Relaxed structures: amorphous Ta57Hf36Si7 oxide

A learned potential made each cell by melting and quenching, and DFT then relaxed it at 0 K.

A cell of the glass, with its volume free (Hf11O71Si2Ta18), relaxed in r2SCAN+rVV10:
102
Lattice="11.0856 0 0 0 11.0856 0 0 0 11.0856" pbc="T T T"
O 9.085 2.125 0.279
O 1.534 10.216 0.347
Hf 2.457 0.996 0.389
Ta 10.414 9.993 0.605
O 10.387 4.784 0.682
Si 5.243 7.944 0.681
Hf 7.626 0.852 0.841
O 5.324 3.252 0.794
O 7.605 4.414 0.873
O 8.588 10.194 0.86
O 1.291 2.354 1.021
O 1.97 7.405 1.021
Hf 10.873 6.638 1.212
O 2.734 4.778 1.346
O 6.444 7.295 1.451
O 4.205 8.793 1.598
Ta 2.309 9.098 1.715
O 10.773 0.319 1.939
O 3.136 0.159 2.145
O 9.134 6.801 2.16
O 0.191 8.856 2.229
O 7.536 2.134 2.32
Ta 6.418 3.607 2.434
O 6.277 11.041 2.409
Ta 0.278 1.999 2.633
O 0.653 5.833 2.856
O 9.955 3.097 2.997
Ta 7.512 7.164 3.073
Ta 2.211 5.02 3.214
O 4.961 2.727 3.264
O 6.393 5.334 3.291
O 8.036 8.988 3.253
O 1.808 3.103 3.42
O 3.403 6.426 3.61
O 2.338 8.911 3.603
Hf 4.383 0.833 3.722
Ta 7.327 10.595 3.968
O 5.75 7.81 4.058
O 8.809 0.551 4.225
O 7.608 3.513 4.423
Hf 0.277 8.957 4.421
O 0.273 1.399 4.464
Ta 3.992 8.102 4.478
O 7.961 6.56 4.819
O 4.419 9.985 4.825
Hf 9.31 2.414 4.851
O 6.069 0.732 4.973
O 3.153 1.42 5.072
O 0.62 7.19 5.066
O 1.909 4.752 5.238
Ta 6.942 5.039 5.429
O 9.737 9.269 5.498
Hf 1.644 2.636 5.552
O 7.206 9.675 5.714
O 1.314 9.863 5.816
O 10.701 3.349 5.996
O 5.166 5.531 6.001
O 3.095 7.807 6.122
Ta 1.496 6.229 6.497
Hf 5.521 10.652 6.625
O 8.463 2.386 6.754
O 6.129 3.505 6.794
O 8.195 5.102 6.805
Ta 8.754 9.802 6.991
O 1.368 1.423 7.19
O 3.279 3.183 7.162
O 9.944 0.137 7.353
Ta 2.102 9.303 7.429
O 0.026 5.503 7.48
O 2.994 5.714 7.478
O 3.544 10.631 7.47
O 5.735 8.868 7.598
O 7.369 0.153 7.656
O 5.218 1.263 7.721
Hf 9.627 4.039 7.681
Ta 4.586 4.618 7.689
O 0.944 7.71 7.753
Ta 6.979 2.173 7.957
Hf 3.216 1.459 8.172
O 9.179 8.424 8.181
Ta 0.06 0.917 8.626
O 5.512 6.092 8.593
O 1.016 10.164 8.576
O 10.564 2.674 8.928
O 3.253 8.291 8.852
Hf 10.534 7.039 9
Ta 5.033 7.869 8.953
O 8.077 3.292 9.092
O 5.504 3.359 9.096
O 9.422 5.399 9.389
O 1.749 1.233 9.613
O 3.394 4.591 9.617
O 10.385 0.023 10.196
O 0.944 6.163 10.227
O 6.562 1.418 10.318
O 4.009 1.59 10.278
Si 5.338 2.52 10.471
O 5.765 8.808 10.477
Ta 2.714 5.75 10.831
O 10.408 8.154 10.848
Ta 8.983 3.938 10.857
O 4.338 6.837 10.931

A cell of the glass, with its volume free (Hf11O71Si2Ta18), relaxed in r2SCAN+rVV10:
102
Lattice="11.1483 0 0 0 11.1483 0 0 0 11.1483" pbc="T T T"
O 6.385 3.215 0.018
O 5.071 7.69 0.265
O 1.517 10.542 0.276
O 0.003 2.105 0.491
Ta 6.873 7.067 0.455
O 3.313 5.802 0.618
O 0.461 5.357 0.803
O 8.304 5.717 0.882
O 10.183 7.591 0.944
Ta 4.888 1.986 1.12
O 6.16 0.47 1.216
Hf 11.064 9.483 1.224
Ta 8.011 0.09 1.263
O 3.556 3.41 1.312
Ta 3.35 7.773 1.349
O 8.354 1.955 1.37
O 6.003 5.492 1.544
O 1.475 8.017 1.488
Hf 7.535 3.878 1.686
O 10.049 0.037 1.779
Ta 10.104 5.81 1.772
O 3.825 9.524 1.794
O 9.682 3.936 2.045
O 7.185 7.956 2.116
Ta 4.356 4.86 2.207
O 3.748 0.998 2.346
Hf 10.314 1.987 2.388
O 5.811 3.101 2.435
O 3.771 6.688 2.829
O 7.809 10.276 2.873
O 11.023 9.211 3.265
Si 7.022 8.957 3.401
Ta 3.945 10.618 3.371
O 10.582 6.355 3.461
O 0.719 1.836 3.581
O 7.777 4.457 3.736
O 5.433 9.292 3.705
O 9.014 1.936 4.035
O 4.42 4.38 4.045
O 2.36 10.084 4.211
O 5.071 0.287 4.722
Ta 0.792 9.112 4.843
O 10.794 3.984 4.877
O 7.432 8.665 4.92
O 2.059 4.642 4.995
Ta 8.232 3.26 5.059
Hf 0.372 5.844 5.138
O 2.836 1.922 5.256
Ta 1.044 2.637 5.283
O 1.809 7.506 5.299
Si 3.657 4.832 5.377
O 6.583 2.585 5.55
O 10.588 7.804 5.824
O 4.04 6.278 5.888
Hf 5.916 9.745 5.905
Hf 4.731 1.847 6.063
O 0.243 10.276 6.164
O 10.873 1.608 6.314
O 4.159 9.025 6.262
O 4.073 3.833 6.598
O 8.955 3.895 6.789
Hf 3.175 7.572 7.045
O 5.453 0.179 7.112
O 11.068 5.718 7.064
O 1.436 3.331 7.153
O 8.433 11.098 7.232
Ta 10.255 0.202 7.411
O 6.836 8.843 7.575
O 6.466 5.043 7.716
Ta 10.621 7.672 7.728
O 8.795 6.691 7.835
O 3.697 1.801 7.9
O 1.356 8.32 8.036
O 9.878 9.353 8.246
Ta 2.856 3.597 8.294
Ta 9.646 4.819 8.265
Hf 6.779 6.912 8.31
O 4.72 7.339 8.395
O 6.169 2.175 8.535
O 2.606 5.607 8.547
O 0.898 0.161 8.803
Ta 4.843 0.528 8.969
Hf 7.93 9.878 8.983
O 9.864 1.165 9.055
O 3.542 10.248 9.144
O 10.828 3.672 9.208
Ta 6.417 3.831 9.253
O 10.715 6.403 9.325
O 4.459 4.168 9.46
O 8.31 4.338 9.508
O 6.376 10.848 9.647
O 2.065 2.668 9.75
Ta 1.749 9.86 9.707
Ta 0.279 2.02 9.863
Hf 4.078 6.154 9.905
O 7.543 7.997 10.022
O 6.194 5.878 10.092
O 0.164 8.839 10.338
O 2.646 7.839 10.403
O 4.327 1.436 10.551
Hf 0.782 6.95 10.792
O 8.614 10.244 10.945

A cell of the glass, with its volume free (Hf11O68Si3Ta16), relaxed in r2SCAN+rVV10:
98
Lattice="11.1917 0 0 0 11.1917 0 0 0 11.1917" pbc="T T T"
O 7.041 1.736 0.091
Ta 4.113 6.702 0.209
Ta 2.247 3.593 0.324
O 10.031 8.217 0.416
O 3.67 4.851 0.523
O 8.214 5.979 0.458
O 6.999 9.875 0.475
O 0.401 3.418 0.61
O 0.467 6.266 0.555
O 1.813 9.426 0.683
Ta 8.87 9.698 0.813
Hf 10.839 1.588 0.885
O 9.511 0.151 1.189
O 4.978 8.092 1.162
O 1.285 0.556 1.296
Hf 9.935 6.339 1.41
O 2.741 6.919 1.671
O 9.137 2.51 1.812
Hf 5.38 9.942 1.765
Hf 7.071 2.105 1.947
O 3.562 10.724 1.912
O 5.257 2.925 2.164
O 2.463 3.332 2.45
O 11.114 9.653 2.473
O 8.462 9.387 2.601
O 6.621 0.323 2.773
Ta 1.704 10.395 2.759
O 10.045 4.942 2.909
O 11.141 1.932 3.052
O 7.696 3.792 3.216
O 10.172 7.324 3.168
O 4.354 5.608 3.346
Ta 4.142 3.759 3.399
Ta 2.973 7.044 3.488
O 2.641 8.891 3.522
Ta 9.725 3.171 3.561
O 5.78 9.115 3.628
O 2.258 0.774 3.756
Ta 10.05 9.175 4.027
O 1.505 6.198 4.112
Ta 1.464 2.409 4.328
Hf 7.31 10.416 4.441
O 9.239 10.776 4.649
O 0.118 3.83 4.685
Hf 10.765 6.016 4.702
O 8.183 8.329 4.681
O 0.667 10.23 4.651
O 5.533 3.335 4.796
O 2.993 3.323 4.928
O 6.654 5.837 4.899
Ta 7.201 4.1 5.02
Hf 6.299 7.761 5.04
O 8.716 2.514 5.068
O 4.056 7.419 5.313
O 10.694 8.042 5.49
O 9.081 5.111 5.61
O 6.859 0.716 5.726
O 0.799 1.454 5.862
Si 1.021 11.044 6.022
O 6.644 9.333 6.237
O 0.357 6.051 6.647
O 2.539 10.802 6.575
Ta 7.775 1.662 7.004
O 7.548 3.642 7
Ta 3.92 7.338 7.183
O 0.108 10.368 7.199
O 5.846 7.148 7.274
O 1.932 8.366 7.443
Hf 10.926 8.125 7.517
Ta 8.993 5.033 7.625
O 2.918 5.791 7.637
O 9.129 6.888 7.612
O 9.373 0.989 7.672
O 4.187 9.11 7.816
O 9.115 9.345 7.766
Si 2.711 9.802 7.849
Ta 7.386 8.576 7.956
O 10.568 4.264 8.245
Ta 1.129 5.292 8.292
O 6.728 1.362 8.473
O 6.47 9.853 8.796
Ta 10.221 10.9 8.91
O 0.449 6.796 9.101
O 7.89 5.079 9.183
O 2.442 10.493 9.266
O 11.13 9.217 9.416
O 7.593 7.625 9.63
O 1.833 4.288 9.715
O 8.713 10.645 10.045
Hf 6.627 0.165 10.142
O 11.009 0.902 10.094
O 2.921 7.388 10.168
Si 7.343 6.167 10.296
O 5.733 6.09 10.532
Hf 0.922 7.993 10.85
O 2.908 1.988 10.95
O 4.847 10.96 10.991
Hf 2.835 11.136 11.136

A cell of the glass, with its volume free (Hf11O71Si2Ta18), relaxed in r2SCAN+rVV10:
102
Lattice="11.0652 0 0 0 11.0652 0 0 0 11.0652" pbc="T T T"
O 4.514 3.469 0.13
Si 9.926 7.962 0.087
Hf 8.392 5.193 0.293
O 7.077 3.116 0.505
O 9.441 3.576 0.597
O 3.861 5.961 0.638
O 9.067 0.575 0.791
Ta 0.185 3.692 0.769
O 3.197 1.175 0.853
O 2.126 4.252 0.854
Hf 7.145 1.099 1.236
O 9.543 6.758 1.208
O 5.086 8.208 1.322
O 1.539 7.024 1.385
O 10.692 8.816 1.416
Ta 10.788 10.702 1.576
Ta 3.685 4.66 2.089
O 0.328 2.29 2.216
O 0.03 5.028 2.326
O 8.054 4.955 2.425
O 6.928 10.415 2.351
Ta 3.894 1.095 2.544
O 5.626 1.82 2.536
O 5.44 4.384 2.481
Ta 0.162 6.844 2.572
Ta 5.807 8.991 2.813
O 1.098 10.925 2.839
O 7.189 7.626 2.861
O 4.391 10.406 2.911
O 2.985 2.953 2.961
O 9.523 10.602 3.071
O 8.112 1.935 3.379
O 3.449 5.851 3.451
Hf 6.796 3.537 3.607
O 2.553 8.719 3.719
Ta 1.229 2.159 3.843
Ta 8.206 6.312 3.784
O 9.762 7.659 3.836
O 2.739 0.898 4.235
O 1.07 6.654 4.26
Ta 9.085 0.642 4.419
O 5.239 8.248 4.618
O 9.731 5.264 4.725
O 10.756 1.398 4.791
O 1.047 3.683 4.846
O 6.946 5.274 4.752
Ta 1.898 10.098 4.772
Hf 3.136 7.183 4.925
O 0.155 9.633 5.074
O 6.151 2.703 5.283
O 7.88 7.583 5.454
Ta 0.304 5.355 5.627
O 8.615 10.404 5.654
Hf 9.684 8.561 5.756
O 2.252 5.677 6.137
O 2.556 8.8 6.219
O 1.798 0.296 6.377
Ta 6.193 7.65 6.389
O 4.472 6.779 6.544
O 10.886 7.038 6.57
O 8.142 3.019 7.012
O 4.471 3.776 7.07
Ta 6.102 2.847 7.183
O 10.8 4.709 7.396
O 6.406 9.2 7.353
O 5.739 1.114 7.656
O 0.1 2.258 7.761
Hf 3.407 5.278 7.759
O 9.393 8.302 7.843
O 7.079 6.835 7.897
Ta 1.205 0.681 8.049
Ta 9.553 3.219 8.204
Hf 2.639 8.611 8.317
O 10.38 11.021 8.28
Hf 10.524 6.423 8.624
O 1.711 6.659 8.558
O 4.155 9.775 8.591
O 1.41 9.954 8.72
O 2.75 1.427 8.866
Ta 7.83 8.34 8.935
O 7.847 10.384 8.892
O 4.57 6.316 9.035
Hf 5.795 10.695 8.977
O 6.215 3.509 9.066
O 9.084 4.74 9.239
O 2.648 4.4 9.389
O 8.989 1.914 9.465
Ta 9.424 0.083 9.829
O 8.803 6.961 10.046
O 6.199 8.561 10.002
O 0.144 7.653 10.181
O 3.162 7.986 10.324
Hf 2.787 2.633 10.419
O 0.177 5.176 10.461
O 0.795 2.43 10.578
Si 5.97 3.853 10.627
Hf 1.961 6.162 10.632
O 9.02 9.214 10.56
Ta 4.876 7.25 10.652
O 6.117 0.481 10.767
O 0.102 10.937 10.817
O 6.394 5.483 10.888

A cell of the glass, with its volume free (Hf11O71Si2Ta18), relaxed in r2SCAN+rVV10:
102
Lattice="11.2506 0 0 0 11.2506 0 0 0 11.2506" pbc="T T T"
O 3.814 0.076 0.017
O 4.595 7.427 0.019
Ta 4.06 9.283 0.096
Hf 9.344 4.409 0.151
O 6.143 2.587 0.258
Ta 7.854 9.615 0.266
O 0.527 11.159 0.268
Ta 10.448 1.391 0.366
O 2.841 5.315 0.434
O 7.698 0.272 0.565
Ta 0.321 9.019 0.698
O 9.659 9.368 0.678
O 11.242 4.918 0.948
O 8.928 2.553 1.043
O 2.249 9.477 0.975
Hf 2.278 0.812 1.124
O 0.734 2.273 1.203
O 0.401 7.326 1.472
O 8.946 5.51 1.794
O 5.599 0.662 1.875
Hf 7.177 1.991 2.013
Si 3.268 5.763 2
O 4.483 9.518 2.004
O 4.88 5.424 2.057
O 10.226 0.603 2.168
O 3.179 2.297 2.204
O 3.019 7.28 2.326
O 7.345 9.399 2.292
Ta 10.608 5.992 2.476
O 0.358 9.478 2.789
O 6.903 3.76 2.873
O 2.435 4.71 2.918
O 1.88 0.055 2.977
Hf 2.592 9.128 3.086
O 9.874 7.558 3.34
Hf 5.788 10.42 3.263
O 7.15 6.949 3.408
Si 2.663 3.167 3.456
Ta 6.156 5.392 3.462
Ta 11.213 11.151 3.614
O 7.202 0.865 3.806
O 10.952 4.795 3.795
Ta 8.382 8.484 3.826
O 1.346 2.619 4.196
O 9.545 10.104 4.282
O 4.256 9.528 4.419
O 3.874 3.339 4.623
O 2.06 8.052 4.616
O 9.995 1.385 4.654
O 4.69 6.011 4.663
O 7.045 9.734 4.858
Hf 10.945 3.26 5.194
Hf 8.402 0.28 5.327
O 6.403 4.516 5.306
O 0.853 11.092 5.419
O 8.445 7.773 5.611
Hf 3.719 7.876 5.622
O 9.1 4.065 5.658
Ta 4.447 4.454 6.02
O 0.63 4.684 6.344
Ta 7.616 3.632 6.629
O 3.259 5.955 6.559
O 5.579 7.991 6.594
O 7.852 1.774 6.706
Ta 7.247 8.632 6.784
O 0.02 2.242 6.942
Ta 0.513 0.46 7.114
O 9.808 0.064 7.165
O 2.901 8.749 7.151
O 7.475 10.502 7.181
O 3.113 3.66 7.28
O 5.631 3.628 7.391
Ta 1.694 5.352 7.624
O 0.783 6.985 7.838
O 2.183 1.091 8.012
O 7.841 7.594 8.24
O 0.677 10.09 8.199
O 7.891 4.3 8.347
Ta 8.501 0.335 8.63
Ta 1.685 8.574 8.573
Ta 3.104 2.457 8.876
O 2.915 6.597 9.05
O 1.601 4.168 9.19
O 7.213 1.55 9.341
O 4.764 1.663 9.255
O 5.836 5.9 9.274
Hf 6.245 3.487 9.554
O 8.209 10.035 9.638
Ta 7.748 6.423 9.749
O 3.113 9.19 9.731
O 9.882 0.811 9.825
O 4.268 4.024 9.856
O 9.51 5.917 10.041
Ta 4.145 5.949 10.195
O 0.614 8.372 10.251
O 10.701 3.098 10.524
O 2.384 2.166 10.626
O 7.392 4.692 10.8
Hf 5.699 0.732 10.938
O 5.874 9.879 10.877
O 7.523 7.705 11.07
Hf 1.294 3.828 11.181

A cell of the glass, with its volume free (Hf11O71Si2Ta18), relaxed in r2SCAN+rVV10:
102
Lattice="11.0253 0 0 0 11.0253 0 0 0 11.0253" pbc="T T T"
Ta 10.589 10.97 0.11
Hf 6.74 3.783 0.156
Si 10.556 7.802 0.172
O 6.025 5.738 0.339
O 7.519 1.819 0.511
O 5.748 8.114 0.74
Ta 3.634 1.953 0.777
O 4.848 3.294 0.808
O 1.092 4.591 0.862
O 3.336 6.897 0.893
Ta 2.392 8.476 1.074
O 3.754 9.66 1.362
O 0.813 9.965 1.384
O 9.47 0.504 1.511
O 7.862 3.874 1.794
O 10.956 7.558 1.751
Hf 5.66 9.939 1.771
O 8.325 6.685 1.913
O 4.746 0.858 2.026
O 2.374 2.461 2.004
Ta 6.486 6.776 2.038
Ta 8.76 2.235 2.162
O 10.47 2.88 2.166
Ta 1.083 3.831 2.671
O 2.147 8.517 2.982
O 6.613 8.462 3.031
O 2.47 5.108 3.204
Ta 9.811 6.772 3.192
O 6.757 0.007 3.323
O 10.757 5.218 3.255
O 6.001 5.471 3.285
O 9.337 8.988 3.367
Hf 0.338 9.536 3.378
O 5.205 2.908 3.708
O 4.174 7.204 3.704
O 8.296 2.086 3.942
O 4.574 10.01 3.868
O 0.036 0.314 3.972
Ta 5.073 1.08 4.014
Si 3.131 6.079 4.248
O 1.218 2.883 4.339
Hf 7.775 9.622 4.385
O 8.542 6.297 4.555
O 10.927 7.671 4.574
Ta 3.409 8.799 4.652
O 3.386 1.133 4.764
Hf 5.647 4.396 4.922
O 1.876 9.894 5.03
O 2.193 7.103 5.09
Hf 1.41 1.106 5.153
O 3.792 5.217 5.506
O 8.528 0.021 5.604
O 7.476 3.826 5.628
O 6.024 1.379 5.775
Ta 8.372 1.833 5.894
O 6.316 6.108 5.962
O 10.168 2.288 6.125
O 7.206 8.701 6.099
O 0.68 4.994 6.151
O 4.498 8.291 6.218
Ta 8.221 5.578 6.26
Ta 0.56 6.945 6.271
O 9.776 6.636 6.81
O 1.304 1.651 7.092
O 4.994 3.739 7.095
Ta 6.048 7.704 7.174
Ta 0.215 3.528 7.296
O 9.313 4.267 7.341
O 0.425 8.531 7.278
Ta 5.572 2.015 7.631
Ta 3.488 5.302 7.616
O 2.262 6.78 7.566
O 7.643 1.86 7.704
O 2.276 3.908 7.843
O 3.161 9.918 7.911
O 7.648 6.501 7.967
O 3.945 1.219 8.132
O 5.036 6.257 8.305
O 6.123 0.053 8.411
Hf 1.71 8.768 8.726
O 0.169 5.18 8.767
O 5.608 8.583 8.876
Hf 9.205 5.595 9.041
Hf 1.837 1.266 9.09
O 0.39 2.792 9.097
Ta 4.492 10.309 9.169
O 0.887 10.458 9.346
O 6.077 2.433 9.535
O 3.242 5.488 9.647
O 9.135 0.483 9.816
Ta 7.324 0.855 9.867
O 8.164 4.256 9.913
Hf 1.563 4.378 10.041
O 3.419 8.684 10.079
O 2.787 2.758 10.206
Hf 4.668 6.975 10.322
O 3.555 0.378 10.45
O 1.059 7.877 10.526
O 9.716 6.604 10.612
O 9.816 9.169 10.869
O 6.236 10.632 10.883
O 0.86 1.253 10.971
